Relaxed point defects in Ag2HgGeTeS3 (Cm)

Each is one defect in a periodic cell, named by the atoms that it adds and removes. Nearby atoms may have rearranged, and its site needn't be the most stable one. Unless it was free, the lattice is the bulk crystal's, which may come from another functional.

One interstitial C atom (Ag12CGe6Hg6S18Te6, charge +4), loosely relaxed in r2SCAN+rVV10:
49
Lattice="8.1907 -3.9781 -5.8568 -8.4065 3.9781 -5.9677 8.2986 7.9562 0.0555" pbc="T T T"
S 2.137 2.213 -10.535
S 6.13 6.226 -10.393
Hg 1.632 0.092 -9.183
Ge 1.719 3.914 -9.12
Ge 5.901 8.059 -9.081
Ge 9.835 4.231 -8.84
Hg 5.544 4.543 -8.627
S -0.195 3.605 -8.001
S 4.083 0.043 -7.853
S 4.085 8.078 -7.783
S 8.012 4.273 -7.617
Te 7.869 8.04 -7.375
Te -0.513 8.341 -7.419
Te -4.606 3.972 -7.305
Te 3.415 3.776 -7.157
Te 11.812 3.881 -7.233
Te 7.938 0.123 -7.113
Ag -0.388 5.731 -6.934
Ag 4.331 6.176 -6.257
Ag 4.139 -1.638 -6.01
Ag 8.467 -2.345 -5.871
Ag 8.505 2.619 -5.852
Ag -3.774 6.312 -5.92
Ag 4.453 1.423 -5.797
Ag 12.581 1.549 -5.757
Ag 0.252 2.362 -5.836
Ag 4.401 9.617 -5.835
Ag 8.293 5.861 -5.658
Ag 0.185 10.588 -5.725
C -0.334 6.11 -4.85
S 6.176 -2.206 -4.658
S 2.192 1.646 -4.488
S -1.922 2.152 -4.472
S 6.03 5.833 -4.521
S 2.146 9.7 -4.535
S 10.401 1.769 -4.425
S 6.361 2.205 -4.434
S 1.228 6.085 -4.383
S 10.397 6.129 -4.424
S -1.869 5.942 -4.289
Hg 5.743 -0.092 -3.234
Ge 5.967 4.017 -3.2
Ge 1.854 -0.1 -3.078
Hg 10.137 3.921 -3.047
Hg 5.818 7.911 -2.992
Ge -2.157 3.692 -2.918
Hg 1.885 3.418 -2.755
S 4.211 3.979 -1.827
S 8.256 7.938 -1.834

One interstitial C atom (Ag12CGe6Hg6S18Te6), loosely relaxed in r2SCAN+rVV10:
49
Lattice="8.1907 -3.9781 -5.8568 -8.4065 3.9781 -5.9677 8.2986 7.9562 0.0555" pbc="T T T"
S 1.932 2.441 -10.677
S 6.087 6.155 -10.389
Hg 1.975 -0.137 -9.736
Ge 1.746 4.017 -9.119
Hg 5.874 3.895 -9.042
Ge 6.005 7.882 -8.94
Hg 1.676 7.91 -8.754
C 3.838 -0.043 -8.55
S 8.205 3.908 -7.806
S -0.045 4.031 -7.794
S 4.147 7.859 -7.72
Te 8.183 7.889 -7.598
Te 3.69 3.875 -7.381
Te -4.71 4.044 -7.303
Te 11.941 4.051 -7.305
Te 7.423 0.042 -7.168
Te -0.556 8.153 -7.198
S 3.389 0.054 -6.993
Ag 0.113 2.205 -6.066
Ag 8.329 5.648 -5.962
Ag 0.18 5.748 -5.987
Ag -3.97 6.522 -6.005
Ag 4.4 9.612 -6.002
Ag 8.291 -2.32 -5.861
Ag 12.525 1.667 -5.871
Ag 8.488 2.36 -5.858
Ag 4.2 6.182 -5.842
Ag 0.089 10.589 -5.736
Ag 4.157 -1.834 -5.508
Ag 4.282 1.832 -5.508
S 2.045 9.315 -4.889
S -2.074 5.715 -4.665
S -2.008 2.177 -4.603
S 6.25 5.778 -4.49
S 1.967 1.835 -4.39
S 10.424 1.919 -4.375
S 2.077 5.941 -4.402
S 6.254 -2.204 -4.327
S 6.368 2.236 -4.338
S 10.216 6.124 -4.337
Ge -2.484 3.966 -3.311
Ge 1.841 7.843 -3.22
Ge 1.79 -0.003 -3.097
Ge 6.008 4.046 -3.057
Hg 5.888 7.974 -3.149
Hg 5.957 0.021 -2.905
Hg 1.458 3.915 -2.89
S -0.07 0.044 -1.884
S 4.083 4.056 -1.946

One interstitial C atom (Ag12CGe6Hg6S18Te6, charge -2), loosely relaxed in r2SCAN+rVV10:
49
Lattice="8.1907 -3.9781 -5.8568 -8.4065 3.9781 -5.9677 8.2986 7.9562 0.0555" pbc="T T T"
S 1.933 2.61 -10.626
S 5.933 6.234 -10.257
Hg 1.024 0.171 -9.502
Ge 1.786 4.217 -9.14
S 3.244 -0.895 -8.952
Ge 6.011 0.073 -8.881
Hg 5.933 3.984 -8.926
Ge 5.736 7.981 -8.825
C 4.341 -0.141 -7.924
S -0.084 4.051 -7.927
S 8.266 3.907 -7.738
S 3.987 8.095 -7.485
Te 3.671 3.916 -7.345
Te -4.661 4.002 -7.316
Te 11.961 4.161 -7.34
Te -0.541 8.045 -7.237
Te 7.875 -0.02 -7.075
Te 7.675 7.936 -7.139
Ag 3.637 1.263 -6.452
Ag 4.699 -1.324 -6.09
Ag 0.253 2.403 -6.073
Ag 0.225 5.604 -5.995
Ag 12.453 1.856 -5.933
Ag 8.228 -2.492 -5.789
Ag 8.5 5.546 -5.846
Ag 4.194 6.25 -5.805
Ag 8.298 2.417 -5.665
Ag -3.939 6.26 -5.703
Ag -0.063 10.499 -5.627
Ag -4.062 1.985 -5.461
S 1.843 9.013 -4.975
S 5.997 2.313 -4.56
S 2.129 1.736 -4.501
S -1.788 2.322 -4.468
S -1.883 5.801 -4.469
S 6.26 5.773 -4.465
S 10.506 6.161 -4.485
S 2.106 5.737 -4.368
S 6.157 -2.184 -4.293
S 10.398 2.134 -4.347
Ge 1.884 -0.064 -3.169
Ge 1.86 7.68 -3.241
Hg 5.97 8.054 -3.153
Hg 5.86 0.193 -3.104
Ge 6.022 3.997 -3.09
Hg 1.897 3.709 -2.776
Hg 10.132 4.223 -2.779
S 8.329 7.874 -1.868
S 4.259 3.921 -1.704

One interstitial C atom (Ag12CGe6Hg6S18Te6, charge -1, atomic moments summing to 0.6 μB), loosely relaxed in r2SCAN+rVV10:
49
Lattice="8.1907 -3.9781 -5.8568 -8.4065 3.9781 -5.9677 8.2986 7.9562 0.0555" pbc="T T T"
S 1.892 2.499 -10.574
S 5.958 6.226 -10.306
S 3.354 -0.693 -9.166
Hg 1.125 0.412 -9.121
Ge 1.742 4.178 -9.115
Hg 5.917 3.96 -8.95
Ge 5.693 7.999 -8.934
C 4.373 -0.105 -7.95
S -0.11 4.02 -7.894
S 8.258 3.984 -7.761
S 3.967 8.033 -7.559
Te 3.657 3.914 -7.36
Te -4.61 3.952 -7.312
Te 11.948 4.124 -7.341
Te 7.578 7.938 -7.16
Te -0.546 8.078 -7.218
Te 7.948 0.012 -7.084
Ag 3.686 1.289 -6.449
Ag 4.354 -1.364 -6.081
Ag 0.288 2.386 -6.035
Ag 0.188 5.633 -6.003
Ag 12.453 1.795 -5.927
Ag 8.207 -2.46 -5.806
Ag 8.464 5.551 -5.803
Ag 4.199 6.246 -5.816
Ag 8.3 2.468 -5.717
Ag -3.96 6.206 -5.71
Ag 4.388 9.769 -5.531
Ag 0.029 10.577 -5.498
S 1.912 9.113 -4.986
S 6.023 2.309 -4.565
S 2.159 1.733 -4.477
S 6.099 -2.176 -4.404
S 10.38 2.052 -4.375
S -1.748 2.255 -4.43
S -1.897 5.752 -4.449
S 2.093 5.825 -4.392
S 6.238 5.764 -4.441
S 10.46 6.155 -4.439
Ge 1.852 7.763 -3.258
Hg 5.86 0.178 -3.154
Ge 1.897 -0.052 -3.115
Ge 6.023 3.97 -3.067
Hg 5.985 8.008 -3.092
Ge -2.102 4.004 -2.998
Hg 1.921 3.769 -2.845
Hg 10.069 4.142 -2.799
S 8.349 7.845 -1.801
S 4.241 3.888 -1.707

One interstitial C atom (Ag12CGe6Hg6S18Te6, charge +1, atomic moments summing to 0.7 μB), loosely relaxed in r2SCAN+rVV10:
49
Lattice="8.1907 -3.9781 -5.8568 -8.4065 3.9781 -5.9677 8.2986 7.9562 0.0555" pbc="T T T"
S 1.894 2.282 -10.572
S 6.072 6.129 -10.391
Hg 1.171 0.062 -9.451
Ge 1.697 4.008 -9.119
Hg 5.859 3.908 -8.975
Ge 5.779 7.882 -9.003
S -0.111 3.975 -7.831
S 8.202 4.009 -7.771
S 3.946 7.885 -7.764
C 4.445 -0.255 -7.743
S 3.23 0.778 -7.623
Te -4.684 4.032 -7.355
Te 3.646 4.01 -7.374
Te 11.968 3.958 -7.276
Te -0.477 7.925 -7.296
Te 7.715 7.863 -7.311
Te 7.829 -0.064 -7.234
Ag 4.524 -1.659 -6.147
Ag 0.022 2.285 -6.026
Ag 4.287 9.599 -5.995
Ag 8.252 -2.512 -5.925
Ag 8.418 2.357 -5.921
Ag 0.076 5.548 -5.879
Ag -3.995 6.383 -5.917
Ag 12.515 1.565 -5.821
Ag 8.544 5.56 -5.815
Ag 4.276 6.336 -5.826
Ag 0.093 10.279 -5.828
Ag 4.111 1.993 -5.406
S 10.365 1.838 -4.455
S -2.075 2.095 -4.535
S -2.086 5.672 -4.488
S 6.291 5.697 -4.53
S 2.082 6.196 -4.509
S 10.53 6.217 -4.501
S 2.159 9.761 -4.509
S 6.196 -2.238 -4.402
S 1.876 1.839 -4.426
S 6.313 2.165 -4.432
Ge 1.831 -0.02 -3.154
Ge -2.236 3.85 -3.153
Ge 1.852 7.991 -3.155
Ge 6.052 3.968 -3.098
Hg 10.026 4.101 -3.082
Hg 5.922 7.844 -3.114
Hg 5.913 -0.043 -3.003
Hg 1.809 4.098 -3.012
S 4.183 3.974 -1.893
S 8.273 7.786 -1.881

One interstitial C atom (Ag12CGe6Hg6S18Te6, charge +3, atomic moments summing to 0.7 μB), loosely relaxed in r2SCAN+rVV10:
49
Lattice="8.1907 -3.9781 -5.8568 -8.4065 3.9781 -5.9677 8.2986 7.9562 0.0555" pbc="T T T"
S 2.276 2.23 -10.593
S 6.09 6.155 -10.306
Hg 1.654 0.154 -9.221
Ge 1.798 3.953 -9.231
Ge 5.908 8.054 -9.097
Ge 9.814 4.217 -8.826
S -0.231 3.582 -8.368
Hg 5.661 4.467 -8.428
S 4.061 0.079 -7.886
S 4.119 8.094 -7.758
Te -4.578 4.03 -7.379
S 8.069 4.242 -7.447
Te -0.485 7.891 -7.396
Te 7.889 7.991 -7.368
Te 11.828 4.012 -7.218
Te 7.897 0.023 -7.133
Te 3.335 3.972 -7.117
Ag -0.303 5.232 -6.7
Ag 4.557 6.28 -6.155
Ag 0.031 2.436 -6.103
Ag 4.138 -1.503 -5.951
Ag 4.166 1.554 -5.882
Ag 12.626 1.655 -5.868
Ag -3.548 6.276 -5.881
Ag 0.008 10.279 -5.894
Ag 8.57 -2.419 -5.814
Ag 8.447 2.428 -5.809
Ag 4.212 9.681 -5.786
Ag 8.356 5.82 -5.546
S 6.205 -2.267 -4.725
C -0.244 5.876 -4.746
S -2.002 2.251 -4.554
S 6.184 2.251 -4.592
S 1.969 1.71 -4.536
S 10.455 1.806 -4.513
S 2.017 9.773 -4.509
S 6.131 5.875 -4.368
S 10.439 6.151 -4.353
S 1.324 6.273 -4.305
S -1.785 6.1 -4.063
Hg 5.623 -0.059 -3.457
Ge 5.981 3.968 -3.184
Ge 1.826 -0.033 -3.083
Ge -2.184 3.845 -3.016
Hg 10.208 3.897 -2.998
Hg 5.852 8.087 -2.95
Hg 1.902 3.493 -2.747
S 4.237 3.934 -1.798
S 8.26 7.914 -1.797

One interstitial F atom (Ag12FGe6Hg6S18Te6, charge -1), loosely relaxed in r2SCAN+rVV10:
49
Lattice="8.1907 -3.9781 -5.8568 -8.4065 3.9781 -5.9677 8.2986 7.9562 0.0555" pbc="T T T"
S 1.937 2.194 -10.449
S 6.105 6.207 -10.419
Ge 1.715 3.978 -9.095
Ge 5.861 7.977 -9.087
Hg 1.651 0 -8.982
Hg 5.9 3.994 -8.876
S -0.147 3.996 -7.874
S 4.04 -0.036 -7.8
S 4.016 7.991 -7.84
S 8.141 3.978 -7.583
Te -4.714 3.995 -7.355
Te -0.583 7.944 -7.359
Te 7.767 -0.019 -7.285
Te 3.615 3.966 -7.343
Te 11.688 3.955 -7.341
Te 7.747 7.967 -7.295
Ag 4.268 -1.754 -5.977
Ag 4.28 6.371 -5.971
Ag 8.382 -2.425 -5.913
Ag 4.199 1.591 -5.922
Ag 12.576 1.69 -5.917
Ag 0.093 2.4 -5.948
Ag 0.164 5.486 -5.884
Ag -4.037 6.377 -5.897
Ag 4.32 9.559 -5.921
Ag 0.174 10.428 -5.894
Ag 8.396 2.304 -5.773
Ag 8.404 5.638 -5.769
S 6.225 -2.157 -4.502
S 2.056 1.775 -4.521
S 10.417 1.784 -4.458
S -2.043 2.142 -4.519
S 6.171 2.176 -4.518
S -2.071 5.719 -4.537
S 6.198 5.773 -4.496
S 2.172 6.082 -4.523
S 10.42 6.172 -4.455
F -0.034 7.956 -4.534
S 2.172 9.824 -4.523
Ge 1.472 7.954 -3.411
Ge 1.812 -0.009 -3.169
Ge -2.318 3.947 -3.209
Ge 5.98 3.973 -3.168
Hg 5.857 0.009 -3.055
Hg 1.78 3.978 -3.06
Hg 9.998 3.979 -3.029
Hg 5.753 7.931 -2.986
S 4.154 3.953 -1.881
S 8.234 7.914 -1.923

One interstitial F atom (Ag12FGe6Hg6S18Te6, charge +1), loosely relaxed in r2SCAN+rVV10:
49
Lattice="8.1907 -3.9781 -5.8568 -8.4065 3.9781 -5.9677 8.2986 7.9562 0.0555" pbc="T T T"
Ag -0.06 1.569 -11.108
S 2.146 2.19 -10.377
S 6.192 6.159 -10.354
Ge 1.781 3.985 -9.072
Hg 1.649 -0.132 -9.031
Ge 5.821 7.928 -9.028
Hg 5.85 3.83 -8.918
S 4.07 -0.009 -7.902
S -0.097 4.012 -7.872
S 3.956 7.835 -7.844
S 8.168 3.972 -7.722
Te 7.789 -0.714 -7.523
Te -4.78 4.012 -7.372
Te -0.45 8.169 -7.356
Te 3.664 4.023 -7.305
Te 11.908 3.981 -7.29
Te 7.773 8.045 -7.326
F 7.239 1.199 -7.149
Ag -0.206 10.74 -6.203
Ag 0.122 5.731 -6.089
Ag 4.118 -1.576 -5.962
Ag 4.444 1.639 -6.027
Ag -3.885 6.31 -5.952
Ag 3.931 9.494 -6.02
Ag 0.136 2.427 -5.929
Ag 8.36 5.704 -5.936
Ag 12.66 1.645 -5.797
Ag 4.155 6.361 -5.803
Ag 8.444 2.689 -5.609
S -2.237 2.1 -4.87
S 2.195 1.859 -4.678
S 1.851 9.698 -4.615
S 10.424 1.74 -4.526
S -1.945 5.659 -4.527
S 6.21 5.76 -4.514
S 1.995 6.162 -4.48
S 10.293 6.254 -4.463
S 6.021 -2.172 -4.44
S 6.252 2.197 -4.395
Ge -2.389 3.771 -3.412
Ge 1.84 0.158 -3.276
Hg 5.727 7.959 -3.274
Ge 1.782 7.982 -3.153
Hg 10.046 3.943 -3.143
Hg 1.906 3.987 -3.134
Ge 6.01 4.011 -3.1
Hg 5.876 0.032 -2.948
S -0.084 0.539 -2.107
S 4.185 3.999 -1.822

One interstitial F atom (Ag12FGe6Hg6S18Te6, atomic moments summing to 0.7 μB), loosely relaxed in r2SCAN+rVV10:
49
Lattice="8.1907 -3.9781 -5.8568 -8.4065 3.9781 -5.9677 8.2986 7.9562 0.0555" pbc="T T T"
Ag -0.056 1.624 -11.053
S 6.173 6.205 -10.395
S 2.157 2.144 -10.284
Hg 5.805 3.887 -9.053
Ge 1.801 3.977 -9.047
Ge 5.809 7.941 -9.021
Hg 1.695 -0.195 -8.845
S 4.047 0.044 -7.851
S 8.141 3.947 -7.774
S -0.068 4.01 -7.828
S 3.939 7.827 -7.848
Te 7.889 -0.825 -7.514
Te -4.773 3.987 -7.412
Te -0.468 8.164 -7.353
Te 11.923 3.949 -7.321
Te 3.704 4.06 -7.304
Te 7.712 8.042 -7.279
F 7.261 1.123 -7.164
Ag -4.073 6.356 -6.07
Ag -0.056 10.716 -6.096
Ag 4.159 -1.617 -6.024
Ag 4.412 1.696 -5.997
Ag 0.059 5.735 -6.04
Ag 8.373 5.655 -5.984
Ag 3.952 9.477 -6.015
Ag 12.615 1.605 -5.787
Ag 0.069 2.436 -5.845
Ag 4.184 6.392 -5.766
Ag 8.441 2.666 -5.668
S -2.28 2.192 -4.831
S 2.173 1.806 -4.693
S -2.092 5.788 -4.664
S 1.888 9.705 -4.582
S 10.394 1.726 -4.523
S 6.252 5.784 -4.521
S 1.99 6.146 -4.503
S 10.326 6.194 -4.524
S 6.011 -2.164 -4.428
S 6.267 2.211 -4.415
Ge 1.863 0.079 -3.306
Ge -2.325 3.925 -3.336
Hg 5.791 8.052 -3.292
Ge 1.774 7.954 -3.167
Hg 10.024 3.939 -3.147
Hg 1.854 3.96 -3.134
Ge 6.024 4.031 -3.128
Hg 5.942 0.065 -2.935
S -0.014 0.377 -2.075
S 4.166 4.06 -1.909

One interstitial Ni atom (Ag12Ge6Hg6NiS18Te6, charge +2), loosely relaxed in r2SCAN+rVV10:
49
Lattice="8.1907 -3.9781 -5.8568 -8.4065 3.9781 -5.9677 8.2986 7.9562 0.0555" pbc="T T T"
S 2.001 2.112 -10.549
S 6.143 5.92 -10.384
Hg 1.487 -0.054 -9.203
Ge 1.87 3.786 -9.07
Ge 5.841 7.713 -9.083
Hg 5.905 3.83 -8.894
Hg -2.211 3.343 -8.842
S 4.039 0.362 -7.811
S 0.005 3.987 -7.83
S 3.995 7.713 -7.824
S 8.288 3.884 -7.746
Te -4.585 4.06 -7.479
Te -0.589 7.889 -7.491
Te 7.739 7.966 -7.32
Te 7.463 0.065 -7.2
Te 11.964 4.078 -7.188
Te 3.765 3.723 -7.123
Ni 5.243 1.76 -6.661
Ag 4.215 9.559 -6.177
Ag -4.008 6.484 -6.072
Ag 4.063 -1.35 -6.026
Ag 12.651 1.589 -6.012
Ag 0.062 2.382 -5.906
Ag 0.114 5.646 -5.929
Ag 8.468 5.595 -5.949
Ag 0.113 10.145 -5.921
Ag 8.29 -2.288 -5.807
Ag 8.801 2.44 -5.782
Ag 4.225 6.268 -5.842
S 6.333 2.378 -4.826
S 6.025 -2.474 -4.617
S -2.175 2.15 -4.634
S -2.089 5.747 -4.65
S 6.301 5.935 -4.567
S 2.165 9.736 -4.567
S 2.064 6.161 -4.497
S 10.621 1.635 -4.367
S 10.356 6.2 -4.425
Ag 4.292 1.051 -4.254
S 1.885 1.857 -4.329
Ge -2.4 3.952 -3.345
Ge 5.969 4.097 -3.346
Ge 1.921 7.977 -3.17
Ge 1.706 -0.024 -3.082
Hg 10.056 3.934 -3.089
Hg 5.926 7.995 -3.03
Hg 1.577 4.139 -2.917
S 4.123 4.02 -2.077
S 8.226 7.935 -1.709

One interstitial Ni atom (Ag12Ge6Hg6NiS18Te6, charge +4), loosely relaxed in r2SCAN+rVV10:
49
Lattice="8.1907 -3.9781 -5.8568 -8.4065 3.9781 -5.9677 8.2986 7.9562 0.0555" pbc="T T T"
S 1.86 2.165 -10.45
S 6.052 6.23 -10.435
Ge 1.713 3.943 -9.08
Ge 5.912 7.996 -9.054
Hg 1.631 0.044 -8.996
Ge 5.766 0.356 -8.992
Hg 5.725 4.178 -8.945
S 8.121 3.87 -7.756
S 4.074 8.114 -7.796
S 3.981 0.212 -7.707
S -0.088 4.047 -7.749
Te 7.928 -0.113 -7.515
Te -0.381 8.048 -7.408
Te 3.575 4.07 -7.27
Te -4.524 3.929 -7.223
Te 11.865 4.2 -7.232
Te 7.796 7.891 -7.234
Ag 8.342 -2.537 -5.992
Ag 12.497 1.759 -5.963
Ag -0.262 2.332 -5.971
Ag 4.293 6.465 -5.984
Ag -0.022 10.427 -5.979
Ag 4.428 -1.391 -5.891
Ag 8.308 2.282 -5.878
Ag 8.555 5.487 -5.925
Ag 0.052 5.679 -5.917
Ag -4.174 6.364 -5.851
Ag 3.956 1.797 -5.737
Ag 4.29 9.538 -5.691
S 6.27 5.556 -4.653
S 10.338 1.684 -4.561
S -2.092 5.985 -4.559
S 2.089 6.335 -4.611
S 6.319 -2.167 -4.495
S 6.15 2.008 -4.523
S 10.54 6.039 -4.527
S 1.987 9.819 -4.535
S 1.849 1.722 -4.211
S -2.12 2.334 -4.196
Ni -0.187 1.875 -3.31
Ge 6.095 3.812 -3.199
Ge 1.775 8.047 -3.165
Ge 2.056 -0.278 -3.109
Hg 10.198 3.786 -3.12
Hg 5.444 7.198 -3.074
Hg 6.007 -0.111 -2.983
Hg 2.139 4.391 -3.039
S 8.306 7.907 -2.091
S 4.302 3.915 -1.844

One interstitial Ni atom (Ag12Ge6Hg6NiS18Te6), loosely relaxed in r2SCAN+rVV10:
49
Lattice="8.1907 -3.9781 -5.8568 -8.4065 3.9781 -5.9677 8.2986 7.9562 0.0555" pbc="T T T"
S 6.078 6.165 -10.377
S 2.069 2.148 -10.34
Ge 1.745 3.934 -9.025
Ge 5.864 7.938 -8.998
Ge 5.721 -0.002 -8.949
Hg 5.741 4.001 -8.93
Hg 1.597 0.101 -8.742
S -0.119 3.851 -7.814
S 8.154 3.93 -7.803
S 4.016 7.924 -7.763
S 3.942 0.064 -7.607
Te -4.596 3.967 -7.423
Te 7.658 -0.21 -7.25
Te 11.847 3.878 -7.313
Te -0.531 8.034 -7.266
Te 3.597 4.041 -7.21
Te 7.666 8.09 -7.123
Ag -4.084 6.436 -6.067
Ag -0.043 10.516 -6.065
Ag 4.295 -1.781 -5.955
Ag 8.467 2.196 -6.03
Ag -0.185 5.556 -6.002
Ag 8.461 5.654 -6.018
Ag 12.572 1.455 -5.873
Ag 4.029 9.604 -5.888
Ag 8.559 -2.508 -5.758
Ag 4.382 6.405 -5.795
Ag 4.298 1.75 -5.746
Ag -0.021 2.6 -5.571
S 1.986 6.617 -4.834
S 6.267 -2.262 -4.502
S 2.02 1.466 -4.536
S 10.375 1.691 -4.476
S -2.3 2.21 -4.489
S 6.353 2.2 -4.464
S 6.341 5.737 -4.486
S -2.212 5.759 -4.474
S 10.426 5.805 -4.496
S 1.92 10.015 -4.468
Hg 1.549 4.466 -3.672
Ge 1.976 -0.35 -3.254
Hg 5.959 -0.046 -3.156
Ge 1.777 8.163 -3.222
Ge 6.005 3.977 -3.11
Hg 5.822 7.886 -3.131
Ni 0.785 2.28 -2.886
Hg 10.049 3.721 -2.94
S 0.08 0.226 -2.127
S 4.075 3.985 -2.054

One interstitial Ni atom (Ag12Ge6Hg6NiS18Te6, charge +1, atomic moments summing to 0.9 μB), loosely relaxed in r2SCAN+rVV10:
49
Lattice="8.1907 -3.9781 -5.8568 -8.4065 3.9781 -5.9677 8.2986 7.9562 0.0555" pbc="T T T"
S 6.133 6.352 -10.606
S 1.942 2.253 -10.443
Ge 5.907 8.087 -9.156
Hg 1.649 0.028 -9.092
Ge 1.641 4.025 -9.082
Hg 5.547 4.507 -9.019
Ni 7.254 2.478 -8.682
S 4.046 7.923 -7.952
S 4.004 -0.099 -7.878
S 8.287 4.168 -7.878
S -0.145 4.009 -7.764
Te 7.764 0.158 -7.505
Te 7.779 7.913 -7.363
Te 3.512 3.938 -7.289
Te -4.688 4.07 -7.303
Te -0.541 7.951 -7.321
Te 11.973 3.956 -7.233
Ag 4.221 9.539 -6.087
Ag 0.194 10.363 -6.067
Ag 4.345 1.54 -6.035
Ag 0.109 2.273 -5.969
Ag 4.33 6.367 -6.021
Ag 8.397 -2.224 -5.911
Ag 4.24 -1.627 -5.9
Ag 8.325 2.57 -5.887
Ag 12.457 1.552 -5.829
Ag 0.11 5.613 -5.827
Ag 8.41 5.616 -5.777
Ag -4.006 6.477 -5.809
S -2.102 1.966 -4.666
S 2.142 1.787 -4.613
S 2.188 6.205 -4.586
S 2.136 9.779 -4.609
S 6.26 -2.024 -4.52
S 10.29 1.814 -4.499
S 6.212 2.176 -4.511
S -2.076 5.598 -4.512
S 6.221 5.719 -4.524
S 10.403 6.215 -4.436
Ge -2.391 3.705 -3.315
Ge 1.885 0.071 -3.174
Hg 1.849 3.95 -3.224
Ge 1.999 8.003 -3.249
Ge 5.989 3.951 -3.144
Hg 5.915 0.071 -2.958
Hg 10.02 4.019 -3.044
Hg 5.95 7.819 -3.042
S 0.022 0.155 -1.944
S 4.147 3.938 -1.899

One interstitial Ni atom (Ag12Ge6Hg6NiS18Te6, charge +3, atomic moments summing to 1 μB), loosely relaxed in r2SCAN+rVV10:
49
Lattice="8.1907 -3.9781 -5.8568 -8.4065 3.9781 -5.9677 8.2986 7.9562 0.0555" pbc="T T T"
S 1.9 2.179 -10.451
S 6.047 6.231 -10.433
Ge 1.74 3.974 -9.108
Hg 1.638 0.061 -8.972
Ge 5.811 0.301 -9.014
Hg 5.788 4.153 -8.96
Ge 5.92 7.992 -9.046
S -0.061 4.093 -7.792
S 4.061 8.061 -7.799
S 3.999 0.207 -7.73
S 8.162 3.898 -7.748
Te 7.843 -0.129 -7.405
Te -0.446 8.027 -7.376
Te -4.552 3.922 -7.256
Te 3.61 4.055 -7.286
Te 11.905 4.206 -7.237
Te 7.785 7.904 -7.226
Ag 12.505 1.76 -5.978
Ag -0.268 2.386 -6.034
Ag 4.289 6.442 -5.962
Ag 8.384 -2.589 -5.929
Ag 4.435 -1.384 -5.895
Ag 8.596 5.51 -5.901
Ag 0.082 5.697 -5.899
Ag -4.153 6.356 -5.914
Ag 0.013 10.374 -5.887
Ag 3.974 1.77 -5.765
Ag 8.3 2.303 -5.834
Ag 4.236 9.476 -5.746
S 10.368 1.734 -4.552
S 6.292 5.57 -4.65
S -2.083 5.965 -4.564
S 2.111 6.292 -4.563
S 6.321 -2.171 -4.486
S 6.138 2.052 -4.524
S 10.559 6.064 -4.498
S 2.016 9.815 -4.503
S 1.836 1.732 -4.318
S -2.185 2.344 -4.333
Ni -0.27 1.804 -3.312
Ge 6.063 3.832 -3.185
Ge 1.798 8.035 -3.155
Ge 2.023 -0.196 -3.138
Hg 10.129 3.827 -3.097
Hg 5.525 7.271 -3.082
Hg 6.012 -0.08 -2.993
Hg 1.973 4.32 -2.988
S 8.32 7.85 -2.029
S 4.246 3.947 -1.873
